Crystal record: NaCs4NBr2 (R-3m)

NaCs4NBr2 was derived from NaLi4NBr2 (R-3m; itself a constructed crystal) by replacing Li by Cs.

The geometry is from r2SCAN (VASP, 520 eV cutoff) under symmetry constraints. Single-point runs followed with TASK (VASP). Values from PBEsol (VASP) and the machine-learned potential MACE-MPA-0 follow a separate relaxation.

Computing times, on virtual CPUs of a shared Intel Xeon server
Method | k-points | One run
r2SCAN (VASP) | 9×9×9 | 4 min on 6 CPUs
PBEsol (VASP) | 9×9×9 | 4.7 min on 2 CPUs
TASK (VASP) | 9×9×9 | 10 min on 2 CPUs
HSE06 (VASP) | 5×5×5 | 45 min on 16 CPUs
MACE-MPA-0 | n/a | under 1 s on 1 CPU
One run is the wall time to compute the 8-atom cell from scratch, at fixed geometry with those k-points, plus any analysis of its bands, orbitals and charges, which differs between methods.

An atom moved by 0.9 Å as the cell relaxed, so its bonds may not be those that it was built with. A machine-learned potential finds that this structure, once disturbed, distorts and gains at least 65 meV per atom. The formation energy's elemental references include the Br2 molecule. TASK is a meta-GGA for band gaps, whose exchange depends strongly on the kinetic energy density, with LDA correlation. The density of states is a broadened average over interpolated bands, and can be 20% or more from the value at the Fermi level itself.

The crystal is trigonal (R-3m). Its primitive cell in fractional coordinates:
a, b, c = 5.295, 5.295, 12.963 Å; α, β, γ = 101.79°, 101.79°, 60°
Cs 0.1911 0.1911 0.5733
Cs 0.8089 0.8089 0.4267
Cs 0.4192 0.4192 0.2577
Cs 0.5808 0.5808 0.7423
N 0.5 0.5 0.5
Na 0 0 0
Br 0.2977 0.2977 0.893
Br 0.7023 0.7023 0.107

Property | Method and value
Band gap (eV) | r2SCAN gives 0.00, PBEsol gives 0.00, TASK gives 0.77
Formation energy (eV/atom) | r2SCAN gives −0.679, PBEsol gives −0.591, MACE-MPA-0 gives −0.568
Volume per atom (Å³) | r2SCAN gives 38.24, PBEsol gives 36.32, MACE-MPA-0 gives 41.89
Density of states at E_F (states/eV per atom) | r2SCAN gives 0.71, PBEsol gives 0.68

It has no band gap in r2SCAN, and the states at the Fermi level are mainly N p.

At 0 K, MACE-MPA-0 finds it unstable, with imaginary vibration at the zone centre (down to 29i cm⁻¹).